Relaxed structures: amorphous SiO2/HfO2 with an oxide layer of 75% La and 25% Cs

Each slab has the added oxide between SiO2 below and HfO2 above. Learned potentials melted, quenched and relaxed it. DFT then relaxed only its middle, for up to 12 steps.

A slab (Cs2Hf24La6O106Si24), relaxed in r2SCAN:
162
Lattice="10.5 0 0 0 10.5 0 0 0 30" pbc="T T F"
O 7.549 8.555 5.281
O 10.416 8.448 5.417
O 9.002 6.321 5.462
O 5.518 10.246 5.625
O 6.22 2.295 5.812
Si 8.935 7.883 5.822
O 3.552 1.296 5.922
O 8.865 1.651 6.005
O 2.268 9.375 6.034
O 2.024 6.709 6.074
O 0.997 1.225 6.151
O 0.493 4.634 6.22
Si 5.123 1.172 6.302
O 8.237 4.099 6.272
Si 1.264 8.144 6.321
Si 6.49 9.203 6.359
Si 7.66 2.62 6.524
Si 9.44 5.14 6.49
Si 2.34 0.419 6.556
Si 1.809 5.321 6.941
Si 10.136 1.412 6.975
O 3.163 4.462 7.243
O 5.609 8.139 7.215
O 8.773 8.165 7.43
O 7.305 10.165 7.408
O 9.89 0.076 7.854
O 5.156 1.197 7.94
O 0.75 8.021 7.87
O 10.246 2.674 8.004
O 9.471 5.821 7.968
O 7.465 2.416 8.128
Si 8.641 9.618 8.132
O 2.434 0.303 8.166
O 1.423 5.681 8.494
O 5.323 3.706 8.64
Si 4.047 4.688 8.635
O 4.529 6.225 8.646
Si 0.167 6.698 8.666
Si 5.025 7.752 8.691
Si 6.013 2.256 8.837
O 3.753 8.69 9.107
Si 3 10.041 9.464
Si 10.489 2.604 9.6
O 8.28 9.583 9.697
O 6.186 7.926 9.795
O 3.366 4.24 10.048
O 10.199 7.211 10.144
O 10.285 1.13 10.168
O 3.994 0.462 10.32
O 6.275 1.754 10.322
O 1.685 9.737 10.321
O 0.353 3.761 10.518
Si 7.148 8.894 10.643
Si 0.644 0.13 11.171
Si 5.302 0.783 11.202
O 6.236 9.952 11.472
Si 9.694 7.888 11.55
O 8.046 7.97 11.618
O 10.217 9.428 11.805
O 1.333 1.037 12.271
La 3.006 3.494 12.307
O 4.823 1.597 12.459
O 10.05 6.971 12.809
O 3.152 5.517 13.076
Cs 9.565 3.764 13.155
O 2.864 8.164 13.427
Cs 6.124 6.216 13.661
Si 2.767 6.709 14.08
La 1.63 9.92 14.122
O 4.421 3.551 14.45
Si 10.258 7.006 14.453
O 1.241 6.383 14.604
La 5.516 1.659 14.704
O 7.672 2.513 14.886
O 1.437 3.15 14.875
O 3.322 0.679 15.038
O 10.235 8.526 14.974
O 9.142 6.102 15.166
O 3.724 6.658 15.438
O 0.124 0.748 15.5
Si 0.635 2.224 15.911
Si 8.204 2.486 16.402
O 9.774 2.973 16.444
La 3.239 4.053 16.358
O 2.091 9.232 16.663
Hf 3.365 0.397 16.98
O 4.772 1.939 16.969
O 4.726 9.396 17.025
La 9.714 9.592 17.062
O 7.813 1.108 17.181
O 1.732 2.011 17.154
Hf 3.259 7.717 17.238
O 7.384 3.636 17.298
O 2.166 5.981 17.35
O 7.583 8.263 17.308
La 8.434 5.887 17.378
Hf 6.187 9.046 18.451
Hf 6.204 2.44 18.593
O 4.991 7.418 18.6
O 10.09 7.362 18.584
O 4.859 3.928 18.672
O 10.043 4.537 18.714
O 10.295 0.67 18.8
O 2.756 0.475 18.991
O 5.673 0.505 19.014
O 2.101 3.918 18.998
Hf 1.223 5.876 19.122
O 2.434 7.768 19.133
Hf 1.365 2.052 19.294
O 7.927 9.374 19.765
O 7.927 2.448 19.893
O 7.987 5.926 19.882
Hf 9.076 0.576 20.328
Hf 8.995 4.212 20.336
Hf 9.15 7.656 20.343
Hf 4.157 0.671 20.419
Hf 3.775 4.052 20.364
Hf 3.97 7.316 20.406
O 2.615 5.752 20.602
O 2.743 2.224 20.752
O 10.403 2.344 20.796
O 5.263 2.373 20.765
O 4.887 9.224 20.763
O 5.107 5.732 20.899
O 10.389 5.923 20.88
O 10.232 9.354 20.894
O 3.958 0.572 22.494
O 9.208 0.571 22.486
O 3.952 4.075 22.497
O 9.205 4.079 22.487
O 3.954 7.572 22.496
O 9.205 7.571 22.486
O 1.235 0.568 22.685
O 6.482 0.57 22.687
O 1.232 4.067 22.688
O 6.479 4.071 22.692
O 1.232 7.567 22.691
O 6.481 7.57 22.692
Hf 0.122 2.316 22.97
Hf 5.37 2.319 22.98
Hf 0.119 5.817 22.973
Hf 5.367 5.821 22.982
Hf 0.122 9.316 22.971
Hf 5.37 9.32 22.98
Hf 2.705 0.566 24.078
Hf 7.958 0.568 24.072
Hf 2.703 4.066 24.081
Hf 7.957 4.07 24.074
Hf 2.704 7.566 24.081
Hf 7.958 7.568 24.075
O 9.252 2.322 24.44
O 9.251 5.822 24.448
O 9.252 9.319 24.443
O 1.558 2.315 24.502
O 4 2.32 24.452
O 6.813 2.319 24.502
O 1.557 5.815 24.503
O 3.998 5.821 24.455
O 6.81 5.82 24.505
O 1.558 9.318 24.502
O 4 9.319 24.451
O 6.812 9.321 24.503

A slab (Cs2Hf24La6O106Si24), relaxed in r2SCAN:
162
Lattice="10.5 0 0 0 10.5 0 0 0 30" pbc="T T F"
O 5.884 4.93 5.333
O 6.747 2.186 5.42
O 7.482 9.965 5.486
O 4.007 6.961 5.618
O 6.456 7.503 5.631
O 4.28 2.982 5.782
O 2.08 8.963 5.826
O 2.395 1.121 5.902
Si 5.82 3.424 5.989
O 1.711 3.65 5.986
O 1.597 6.34 5.955
Si 5.43 6.338 6.061
Si 7.099 0.85 6.286
Si 2.645 7.499 6.307
O 8.898 7.745 6.344
Si 7.484 8.54 6.297
Si 2.865 2.581 6.422
O 9.919 5.189 6.405
Si 1.023 4.974 6.597
Si 1.762 10.338 6.656
O 0.201 0.15 6.986
O 5.765 0.5 7.186
Si 9.241 6.435 7.234
O 8.332 1.097 7.306
O 6.34 3.605 7.53
O 5.428 6.012 7.676
O 7.07 8.876 7.845
O 7.943 5.783 7.926
O 2.886 7.628 7.912
O 3.097 2.569 8.022
Si 9.657 0.679 8.116
O 2.472 10.2 8.1
O 1.308 4.886 8.199
Si 6.574 5.019 8.313
O 10.321 6.966 8.355
Si 6.027 9.979 8.436
Si 3.154 8.936 8.834
O 10.076 2.051 8.91
O 4.735 9.194 8.964
O 9.477 10.002 9.239
Si 0.544 5.835 9.302
Si 3.282 2.549 9.601
O 6.569 0.361 9.671
O 6.488 4.835 9.887
O 4.111 3.859 10.027
O 4.095 1.253 10.16
O 9.821 5.224 10.193
O 1.835 2.644 10.29
O 1.653 6.392 10.303
Si 0.308 2.145 10.406
O 2.692 8.797 10.354
Si 5.597 1.016 10.833
Cs 7.227 7.49 10.838
Si 9.93 9.854 10.832
Si 5.467 4.029 10.897
O 0.366 0.667 11.054
O 0.259 8.466 11.076
O 6.095 2.535 11.202
Si 1.721 7.747 11.188
O 10.182 3.132 11.542
Si 9.562 4.651 11.725
O 8.715 9.798 11.857
O 5.52 10.454 12.008
O 5.198 4.857 12.22
O 8.092 4.553 12.3
O 2.486 7.55 12.552
O 10.38 5.712 12.714
La 3.792 9.372 13.054
O 1.774 10.171 13.608
Cs 2.202 3.011 13.684
La 6.438 4.104 13.953
La 8.39 9.501 14.137
O 5.067 2.162 14.16
Si 10.138 6.427 14.185
O 0.302 7.939 14.325
O 8.53 6.727 14.456
Si 1.057 9.376 14.809
O 4.83 9.601 15.182
O 0.182 5.361 15.266
O 7.412 0.62 15.359
O 10.309 10.24 15.367
Hf 5.635 1.339 15.796
O 5.887 6.316 15.842
O 2.26 9.062 15.898
O 6.323 3.244 16.116
Hf 7.707 6.843 16.42
O 8.262 8.693 16.393
Si 3.75 9.554 16.413
O 1.515 2.969 16.661
O 3.808 0.65 16.825
Hf 10.446 4.081 16.793
O 9.074 2.646 16.959
O 8.503 5.173 17.125
O 3.026 5.729 17.295
La 8.927 0.234 17.361
Hf 4.816 6.475 17.56
O 4.195 8.514 17.6
Hf 7.392 3.519 17.818
O 6.507 1.507 18.04
O 6.721 7.288 18.284
La 2.494 1.984 18.434
O 5.735 4.694 18.428
O 0.487 0.801 18.631
O 0.441 4.731 18.644
Hf 2.223 5.745 19.094
O 1.639 7.74 19.148
O 9.022 8.808 19.463
O 4.217 0.475 19.597
O 8.333 3.689 19.616
O 4.084 6.518 19.629
O 3.201 4.023 19.744
O 8.285 0.845 19.864
Hf 6.173 0.947 19.944
Hf 7.377 7.689 20.084
La 3.652 8.863 20.159
Hf 5.049 4.589 20.323
Hf 0.041 7.886 20.335
Hf 10.144 0.892 20.395
Hf 9.851 4.533 20.409
O 8.982 6.428 20.401
O 6.267 9.427 20.686
O 0.463 2.706 20.801
O 5.929 2.759 20.787
O 0.971 6.016 20.903
O 6.283 6.151 20.927
O 0.842 9.709 20.917
O 4.832 0.933 22.515
O 10.081 0.936 22.513
O 4.828 4.423 22.517
O 10.077 4.423 22.523
O 4.83 7.923 22.511
O 10.079 7.922 22.513
O 2.106 0.926 22.704
O 7.356 0.929 22.711
O 2.102 4.422 22.717
O 7.353 4.426 22.72
O 2.102 7.92 22.701
O 7.353 7.928 22.708
Hf 0.986 2.673 23.003
Hf 6.237 2.677 23.005
Hf 0.985 6.17 23.002
Hf 6.238 6.176 23
Hf 0.99 9.674 22.99
Hf 6.24 9.678 22.998
Hf 3.571 0.923 24.095
Hf 8.825 0.927 24.098
Hf 3.573 4.421 24.1
Hf 8.821 4.425 24.106
Hf 3.57 7.92 24.09
Hf 8.822 7.926 24.095
O 2.422 2.669 24.529
O 4.861 2.675 24.474
O 7.674 2.676 24.534
O 10.113 2.673 24.477
O 2.423 6.176 24.526
O 4.861 6.175 24.466
O 7.672 6.181 24.528
O 10.112 6.178 24.474
O 2.423 9.671 24.515
O 4.861 9.674 24.462
O 7.674 9.677 24.526
O 10.113 9.678 24.457

A slab (Cs2Hf24La6O106Si24), relaxed in r2SCAN:
162
Lattice="10.5 0 0 0 10.5 0 0 0 30" pbc="T T F"
O 0.84 8.941 5.24
O 9.098 7.178 5.483
O 3.725 9.862 5.504
O 5.346 7.885 5.559
O 8.989 4.465 5.745
O 6.382 10.398 5.694
O 1.665 0.791 5.807
O 8.192 1.866 5.9
O 4.191 5.452 5.936
Si 2.143 9.735 5.945
O 2.261 3.598 5.972
O 6.791 5.821 5.96
Si 9.937 8.491 6.019
Si 5.168 9.394 6.127
O 8.937 9.77 6.109
Si 8.383 5.905 6.229
Si 7.77 0.373 6.408
Si 5.375 6.476 6.358
Si 1.586 2.216 6.569
Si 9.028 3.075 6.597
O 0.037 2.566 6.775
Si 2.922 4.879 6.763
O 1.899 6.135 7.002
O 2.336 8.826 7.306
O 10.449 7.977 7.474
Si 1.474 7.513 7.782
O 5.347 9.317 7.756
O 8.534 5.994 7.855
O 7.542 0.557 8.004
O 2.355 1.893 7.956
O 5.153 6.781 7.955
O 8.458 3.424 8.095
O 3.437 4.273 8.194
Si 5.214 8.133 8.87
Si 2.932 2.97 9.009
Si 8.52 4.809 8.965
O 1.615 7.385 9.392
Si 7.745 0.688 9.601
O 4.116 2.306 9.822
O 4.021 8.774 9.75
O 6.871 1.987 9.929
O 1.716 3.434 9.941
O 6.412 7.756 9.877
O 7.21 4.559 9.997
O 9.287 0.881 10.057
O 9.706 5.12 10.066
O 0.396 9.474 10.573
O 7.13 10.044 10.552
Si 1.213 8.106 10.796
Si 6.935 3.225 10.922
Si 6.739 8.621 11.232
Si 10.231 0.317 11.265
Si 3.943 9.319 11.273
Si 4.226 2.027 11.406
O 3.972 0.434 11.527
Si 1.495 3.019 11.473
O 0.821 1.562 11.575
Si 10.193 5.458 11.597
O 0.435 6.923 11.635
O 2.518 8.617 11.688
O 5.517 2.981 11.809
O 8.114 3.06 12.006
O 5.273 8.792 12.026
O 0.766 4.307 12.102
O 2.992 2.839 12.165
O 7.73 7.962 12.246
O 9.698 0.023 12.718
O 9.062 5.334 12.777
Si 8.449 3.864 13.407
O 4.916 6.08 13.733
O 7.071 4.322 14.116
La 6.938 6.737 14.061
La 4.536 3.975 14.225
Cs 2.343 7.464 14.239
O 9.473 3.058 14.307
La 0.217 1.087 14.493
O 4.653 1.598 14.451
O 2.353 0.002 15.045
Si 3.337 1.259 15.324
O 2.422 2.621 15.367
O 9.583 10.206 15.902
O 4.225 8.164 16.387
Cs 6.938 1.107 16.498
O 3.857 4.902 16.476
O 6.589 6.438 16.452
O 1.224 8.117 16.837
O 3.851 1.037 16.909
O 9.396 6.922 16.943
Hf 4.702 6.535 17.237
Hf 9.954 8.947 17.289
La 0.956 5.846 17.489
La 2.913 9.497 17.639
La 3.494 3.066 17.96
Hf 7.816 6.43 18.064
O 8.032 4.481 18.287
O 8.15 8.861 18.328
O 1.257 3.733 18.542
O 3.035 6.647 18.648
O 0.514 10.06 18.651
O 5.855 6.703 18.892
O 5.615 3.222 19.319
O 5.707 10.027 19.39
O 0.344 6.669 19.515
O 8.039 1.336 19.73
Hf 7.765 3.376 19.901
Hf 7.669 9.885 19.953
O 2.884 10.139 20.05
O 3.054 2.83 20.236
O 8.073 6.649 20.166
Hf 0.975 3.338 20.474
O 9.563 3.813 20.533
Hf 0.901 10.066 20.574
Hf 2.717 6.643 20.654
Hf 5.958 6.641 20.839
O 9.496 9.036 20.786
O 4.263 5.354 20.947
O 4.255 7.936 20.989
Hf 4.652 10 21.012
Hf 4.747 3.281 21.09
Hf 9.782 7.08 21.064
O 0.947 1.42 21.283
O 6.667 4.657 21.327
O 1.489 5.074 21.378
O 1.381 8.195 21.388
O 6.643 8.608 21.371
O 5.494 1.379 21.484
O 2.888 3.159 23.005
O 8.137 3.17 22.996
O 2.89 6.665 23.003
O 8.14 6.656 22.996
O 2.886 10.161 23.004
O 8.134 10.158 22.995
O 0.362 3.163 23.191
O 5.61 3.163 23.191
O 0.365 6.664 23.195
O 5.613 6.662 23.189
O 0.36 10.163 23.19
O 5.609 10.163 23.192
Hf 1.479 1.413 23.486
Hf 6.726 1.413 23.479
Hf 1.482 4.913 23.487
Hf 6.733 4.913 23.482
Hf 1.481 8.414 23.488
Hf 6.729 8.413 23.478
Hf 4.148 3.161 24.587
Hf 9.395 3.162 24.58
Hf 4.15 6.661 24.584
Hf 9.394 6.66 24.582
Hf 4.144 10.161 24.587
Hf 9.393 10.161 24.579
O 8.103 1.414 24.944
O 8.104 8.41 24.948
O 0.043 1.412 25.008
O 2.853 1.411 24.958
O 5.296 1.412 25.011
O 0.047 4.911 25.01
O 2.859 4.914 24.956
O 5.3 4.912 25.009
O 8.106 4.915 24.957
O 0.045 8.414 25.012
O 2.856 8.414 24.96
O 5.298 8.411 25.008

A slab (Cs2Hf24La6O106Si24), relaxed in r2SCAN:
162
Lattice="10.5 0 0 0 10.5 0 0 0 30" pbc="T T F"
O 9.739 0.756 5.266
O 1.187 9.284 5.395
O 9.006 8.667 5.593
O 8.738 3.546 5.692
O 8.251 6.157 5.677
Si 10.173 9.781 5.852
O 3.973 8.956 5.995
O 6.047 0.08 6.111
O 2.245 6.961 6.052
Si 9.345 2.083 6.176
O 5.645 2.652 6.202
O 3.972 4.904 6.201
O 6.487 8.022 6.264
Si 2.411 8.58 6.267
Si 8.047 7.609 6.39
Si 8.325 4.835 6.614
O 3.032 2.526 6.72
Si 5.438 9.182 6.67
O 0.265 2.458 6.842
Si 4.377 3.445 6.834
Si 6.451 1.424 6.914
O 8.058 1.578 7.037
Si 2.793 5.747 6.981
Si 1.647 2.975 7.475
O 1.712 4.614 7.452
O 6.914 4.845 7.461
O 10.213 9.863 7.473
O 9.506 5.06 7.727
O 2.159 9.079 7.803
O 8.411 7.379 7.999
O 3.34 6.514 8.293
O 5.422 9.258 8.313
O 5.941 1.275 8.447
O 4.755 3.789 8.394
O 0.404 7.352 8.396
Si 0.667 8.96 8.417
Si 9.608 6.411 8.625
Si 6.05 4.673 8.842
O 1.731 2.239 8.904
Si 6.059 10.402 9.322
O 5.622 6.132 9.444
O 7.526 9.897 9.739
Si 4 6.301 9.767
O 0.682 9.548 9.918
O 6.454 3.555 10.009
O 9.485 5.982 10.162
Si 2.243 2.337 10.428
O 3.846 2.433 10.544
O 5.461 0.629 10.65
O 3.813 4.986 10.705
Si 5.476 2.353 10.769
O 3.418 7.457 10.75
O 1.506 1.139 11.17
O 1.697 3.659 11.226
O 8.915 8.248 11.172
Si 8.183 9.682 11.238
Si 0.485 10.406 11.281
O 9.403 0.308 11.364
Si 9.747 6.899 11.548
O 0.822 7.362 11.468
Si 2.906 4.464 11.97
Si 2.327 7.262 12
Cs 9.063 3.357 12.15
O 6.041 2.499 12.244
O 7.107 9.727 12.391
Cs 6.384 6.774 12.594
O 2.413 5.804 12.683
O 9.219 6.133 12.795
O 0.83 9.868 12.781
O 3.597 3.579 13.113
O 2.832 8.27 13.129
La 5.532 0.65 13.487
O 3.3 0.279 13.604
Si 2.199 9.646 13.76
Si 3.929 3.762 14.73
O 4.437 5.325 14.887
O 7.455 0.5 15.015
O 5.148 2.761 15.116
O 1.565 9.458 15.213
La 10.127 0.156 15.462
O 9.484 2.806 15.562
O 2.54 3.596 15.563
O 5.931 8.35 15.583
Hf 5.218 6.606 16.137
O 8.918 8.671 16.255
La 7.198 2.546 16.42
Hf 0.696 3.361 16.392
Hf 7.187 9.658 16.433
O 0.402 5.381 16.617
O 1.065 1.392 16.779
O 6.673 5.576 16.895
O 5.925 0.572 17.245
La 9.082 6.572 17.266
O 8.631 0.646 17.389
O 4.375 6.611 17.861
La 2.076 5.687 18.346
La 2.27 0.5 18.515
O 0.817 3.603 18.452
O 7.122 3.639 18.629
O 7.291 9.143 18.717
O 4.027 9.345 18.804
O 4.048 4.284 18.871
Hf 5.848 5.325 18.958
O 0.023 6.977 18.997
O 0.305 9.773 18.986
Hf 5.624 0.095 19.13
Hf 8.949 0.09 19.23
O 7.669 6.382 19.334
O 4.385 1.547 19.443
O 7.188 1.045 20.028
O 9.529 1.818 20.014
O 2.288 7.075 20.165
O 2.025 1.897 20.329
Hf 7.649 2.964 20.416
Hf 3.752 3.123 20.44
Hf 0.483 3.189 20.379
O 5.43 6.843 20.368
Hf 7.224 7.944 20.421
Hf 3.87 8.195 20.436
Hf 0.577 8.293 20.355
O 5.777 4.02 20.849
O 9.067 9.079 20.818
O 9.194 4.196 20.936
O 2.13 4.375 20.907
O 5.688 9.38 20.91
O 2.225 9.477 20.924
O 0.409 2.979 22.556
O 3.934 2.98 22.559
O 7.422 2.977 22.562
O 0.424 8.23 22.554
O 3.944 8.231 22.552
O 7.434 8.229 22.557
O 0.425 0.257 22.747
O 3.929 0.259 22.745
O 7.428 0.259 22.754
O 0.426 5.505 22.754
O 3.932 5.506 22.755
O 7.428 5.508 22.76
Hf 2.177 4.399 23.039
Hf 5.68 4.393 23.048
Hf 9.174 4.393 23.045
Hf 2.178 9.648 23.032
Hf 5.68 9.644 23.035
Hf 9.176 9.643 23.038
Hf 0.421 1.731 24.139
Hf 3.926 1.729 24.14
Hf 7.424 1.73 24.147
Hf 0.43 6.982 24.14
Hf 3.935 6.984 24.139
Hf 7.432 6.984 24.146
O 2.168 3.029 24.506
O 5.674 3.027 24.524
O 9.167 3.027 24.523
O 2.185 8.282 24.503
O 5.685 8.281 24.515
O 9.181 8.28 24.517
O 2.175 0.589 24.557
O 5.671 0.584 24.563
O 9.177 0.584 24.565
O 2.181 5.842 24.563
O 5.679 5.839 24.571
O 9.183 5.837 24.569

A slab (Cs2Hf24La6O106Si24), relaxed in r2SCAN:
162
Lattice="10.5 0 0 0 10.5 0 0 0 30" pbc="T T F"
O 0.157 7.94 5.439
O 8.508 2.124 5.472
O 2.84 7.321 5.522
O 8 7.351 5.483
O 0.565 1.267 5.626
O 2.162 9.77 5.636
O 5.884 2.443 5.711
O 5.411 6.386 5.687
O 3.276 1.653 5.843
O 7.429 4.682 5.84
O 9.048 9.944 5.838
Si 1.643 8.293 6.019
Si 9.534 1 6.105
Si 7.337 3.072 6.145
Si 9.2 8.319 6.089
Si 6.974 6.236 6.158
Si 1.981 0.748 6.252
Si 3.934 6.487 6.381
O 3.195 5.057 6.606
Si 4.66 1.943 6.661
O 4.979 0.571 7.477
O 1.437 8.235 7.616
O 9.583 1.3 7.708
O 9.196 7.953 7.691
O 7.467 2.858 7.753
O 4.41 3.12 7.75
O 7.012 6.582 7.76
O 4.149 7.168 7.823
O 1.915 0.639 7.897
Si 3.121 4.091 7.894
O 1.792 3.168 8.026
O 7.395 0.229 8.323
Si 8.22 1.629 8.511
Si 5.835 0.018 8.73
Si 8.152 7.243 8.72
O 5.882 8.865 8.848
Si 1.863 1.843 8.989
Si 4.542 8.017 9.116
Si 1.815 8.43 9.185
O 3.353 4.884 9.262
O 3.32 9.056 9.281
O 0.556 2.014 9.859
O 3.159 1.958 9.89
O 1.898 6.963 9.917
O 8.516 1.817 10.086
O 0.871 9.386 10.071
O 5.228 0.509 10.151
O 8.28 6.96 10.199
Si 3.146 6.02 10.365
O 4.515 6.96 10.354
Si 9.919 1.856 10.952
Si 3.941 1.141 11.073
Cs 6.612 4.516 11.444
O 2.701 0.117 11.566
Si 1.191 10.002 11.577
O 10.431 0.573 11.806
O 3.034 5.291 11.777
O 9.709 3.16 11.851
O 4.495 2.024 12.239
O 1.007 8.887 12.694
O 0.762 4.827 13.028
Si 9.957 3.958 13.241
Si 2.293 5.282 13.236
O 8.662 4.867 13.706
O 2.309 6.832 13.703
O 7.141 2.684 13.965
Si 1.292 8.103 14.135
Cs 8.58 10.027 14.113
O 3.012 4.369 14.302
O 9.775 2.953 14.521
La 4.919 2.824 14.569
Si 8.181 3.578 14.742
O 10.415 7.62 14.749
O 5.873 9.224 14.668
La 4.571 7.448 15.037
O 2.307 8.963 15.016
O 5.79 5.354 15.076
O 4.436 0.81 15.612
Si 5.633 10.209 15.968
O 7.95 3.986 16.27
O 6.998 0.462 16.352
La 9.588 6.115 16.436
La 2.465 0.086 16.747
O 4.658 3.55 16.847
La 2.524 4.48 16.805
O 4.72 9.168 16.934
O 1.576 2.325 16.951
Hf 6.052 5.162 17.087
O 4.434 6.449 17.1
O 7.548 6.679 17.226
O 1.261 6.46 17.263
La 8.058 1.881 18.1
O 10.191 0.768 18.47
O 2.599 8.945 18.642
O 9.977 3.52 18.706
O 6.374 3.731 18.704
Hf 4.56 7.867 18.702
O 2.972 1.087 18.818
O 5.97 1.05 18.756
O 9.674 6.194 18.77
O 9.794 8.624 18.857
O 6.423 8.825 18.902
Hf 1.017 2.221 18.997
O 2.775 3.653 18.95
Hf 1.06 7.404 19.114
Hf 4.569 2.34 19.229
O 5.911 6.304 19.241
Hf 7.995 7.476 19.227
O 3.114 6.538 19.484
O 8.127 0.707 20.185
Hf 9.751 4.761 20.312
Hf 9.858 10.132 20.259
Hf 6.325 10.252 20.347
Hf 6.506 4.772 20.444
Hf 2.805 10.191 20.402
Hf 2.639 4.907 20.495
O 1.079 0.817 20.571
O 0.917 6.005 20.562
O 8.079 6.049 20.645
O 4.496 8.825 20.663
O 4.535 0.969 20.774
O 1.035 3.513 20.828
O 8.089 3.532 20.843
O 4.596 3.804 20.792
O 1.125 8.765 20.809
O 8.078 8.779 20.865
O 2.819 4.698 22.504
O 6.317 4.705 22.501
O 9.818 4.699 22.499
O 2.82 9.946 22.503
O 9.815 9.949 22.5
O 6.318 9.954 22.499
O 2.817 2.169 22.695
O 6.317 2.177 22.694
O 9.818 2.172 22.695
O 2.817 7.419 22.697
O 6.317 7.427 22.7
O 9.818 7.422 22.69
Hf 1.069 3.286 22.985
Hf 4.567 3.289 22.985
Hf 8.068 3.29 22.982
Hf 1.068 8.535 22.982
Hf 4.566 8.538 22.987
Hf 8.068 8.54 22.983
Hf 2.817 0.7 24.087
Hf 6.317 0.703 24.084
Hf 9.816 0.701 24.085
Hf 2.817 5.949 24.088
Hf 6.317 5.953 24.088
Hf 9.817 5.952 24.082
O 1.067 1.847 24.514
O 4.567 1.849 24.511
O 8.066 1.85 24.509
O 1.067 4.656 24.456
O 4.568 4.657 24.46
O 8.068 4.658 24.456
O 1.065 7.098 24.511
O 4.565 7.099 24.515
O 8.07 7.1 24.51
O 1.066 9.905 24.454
O 4.569 9.907 24.46
O 8.068 9.908 24.458

A slab (Cs2Hf24La6O106Si24), relaxed in r2SCAN:
162
Lattice="10.5 0 0 0 10.5 0 0 0 30" pbc="T T F"
O 2.934 7.616 5.153
O 2.021 5.082 5.307
O 2.283 10.496 5.521
O 10.009 3.853 5.672
O 4.697 5.555 5.712
Si 3.159 6.142 5.837
O 1.854 2.555 5.927
O 7.084 4.106 5.928
Si 2.674 8.983 6.035
Si 1.091 3.98 6.105
O 6.705 0.15 6.286
Si 2.622 1.268 6.505
O 4.266 1.364 6.493
Si 8.585 3.684 6.519
O 9.384 10.019 6.482
Si 6.032 5.204 6.602
O 4.204 9.258 6.613
Si 5.177 0.056 6.892
O 8.49 2.088 6.862
O 6.965 6.523 6.855
O 1.292 8.655 6.867
Si 8.154 0.487 7.013
O 9.471 7.399 7.085
Si 10.236 8.835 7.278
O 2.877 6.383 7.425
O 1.141 4.42 7.672
O 8.774 4.814 7.699
Si 8.352 6.4 7.717
O 2.164 1.002 8.065
O 5.543 4.683 8.075
Si 2.068 5.465 8.488
O 5.476 10.496 8.455
O 8.065 0.122 8.591
O 10.206 9.215 8.859
O 8.155 6.829 9.232
O 3.211 4.661 9.318
Si 4.81 4.99 9.506
Si 2.378 0.657 9.643
O 1.128 6.218 9.569
Si 9.112 10.092 9.678
O 4.969 6.58 9.872
O 2.167 9.596 10.015
Si 5.351 0.15 10.058
O 3.893 0.976 10.098
O 9.611 0.911 10.428
O 5.373 9.087 10.557
O 1.534 1.562 10.736
O 5.346 4.071 10.675
Si 8.432 7.416 10.699
O 8.505 9.034 10.732
O 6.177 1.071 11.036
Si 5.522 7.557 11.03
Cs 8.226 3.603 11.171
Si 0.839 6.38 11.174
O 9.73 6.694 11.325
O 7.052 7.124 11.465
Si 0.225 1.009 11.636
Si 1.935 9.225 11.612
O 1.696 7.625 11.736
La 4.182 2.626 11.991
O 1.21 5.056 12.018
O 0.521 9.95 12.016
O 4.802 7.447 12.462
O 3.048 9.781 12.595
O 10.163 1.849 12.835
O 3.607 5.276 13.06
Cs 6.927 9.848 13.279
Si 2.067 4.752 13.437
O 2.426 3.179 13.6
Si 4.718 6.31 13.62
O 5.469 2.878 13.841
O 6.13 5.495 13.795
O 8.043 3.618 14.281
Si 6.506 3.989 14.458
O 1.458 5.597 14.638
La 2.855 9.267 14.894
O 4.339 7.076 14.989
La 9.488 1.963 15.1
O 4.497 0.173 15.476
O 0.871 10.393 15.597
O 7.549 0.758 15.682
La 3.931 2.772 15.941
O 5.968 4.162 15.983
O 0.898 3.193 16.204
Hf 6.086 0.09 16.788
La 0.88 5.679 16.915
La 5.663 6.277 16.88
O 2.121 8.401 17.087
O 6.592 8.503 17.065
O 9.588 8.375 17.185
Hf 0.502 9.712 17.398
O 3.655 4.76 17.49
O 5.183 1.731 17.638
Si 1.049 2.419 17.6
O 10.364 1.303 17.764
O 2.524 1.752 17.76
O 9.365 5.43 17.778
O 7.335 0.087 18.386
Hf 8.079 8.65 18.491
O 8.22 2.992 18.592
O 4.366 9.921 18.738
O 0.979 3.544 18.771
Hf 3.071 8.408 18.946
O 1.937 6.484 18.983
O 6.187 5.241 19.105
O 4.604 7.039 19.11
Hf 3.981 1.349 19.226
O 1.681 9.905 19.17
Hf 8.586 1.246 19.337
Hf 8.246 4.81 19.282
O 9.585 9.909 19.274
Hf 3.948 5 19.419
O 7.931 6.946 19.548
O 4.635 3.228 19.94
O 6.589 8.894 20.378
Hf 6.144 6.957 20.582
Hf 0.862 3.095 20.7
Hf 0.948 6.43 20.702
O 0.038 8.1 20.706
O 2.266 1.551 20.771
O 10.075 4.852 20.821
Hf 0.516 10 20.78
O 10.106 1.493 20.907
O 2.401 4.713 20.865
O 7.626 0.8 21
O 2.858 8.024 20.971
O 4.811 1.136 21.139
O 7.603 4.093 21.2
O 4.93 5.402 21.707
Hf 5.965 10.17 21.849
Hf 5.86 3.197 21.86
O 7.391 6.631 22.237
O 5.338 8.067 22.484
O 1.811 9.875 22.483
O 1.446 3.231 22.608
O 1.665 6.491 22.623
O 9.822 9.85 22.607
Hf 3.022 1.239 22.745
Hf 8.628 1.096 22.897
O 4.07 3.057 22.898
Hf 2.965 4.851 22.922
Hf 8.661 4.919 22.863
O 9.707 6.709 22.861
Hf 3.253 8.275 22.931
O 6.722 1.864 23.004
O 9.316 3.014 23.102
O 4.249 10.199 23.169
Hf 8.324 8.218 23.268
O 7.321 10.012 23.266
O 6.752 4.431 23.642
Hf 5.878 6.295 23.721
O 3.883 6.442 23.983
Hf 0.629 9.948 24.196
Hf 0.453 3.063 24.302
Hf 0.568 6.601 24.322
O 1.841 1.28 24.408
O 9.837 1.098 24.59
O 1.834 4.706 24.631
O 9.858 4.889 24.643
O 1.922 8.327 24.562
O 7.154 7.422 24.673
O 9.895 8.359 24.746
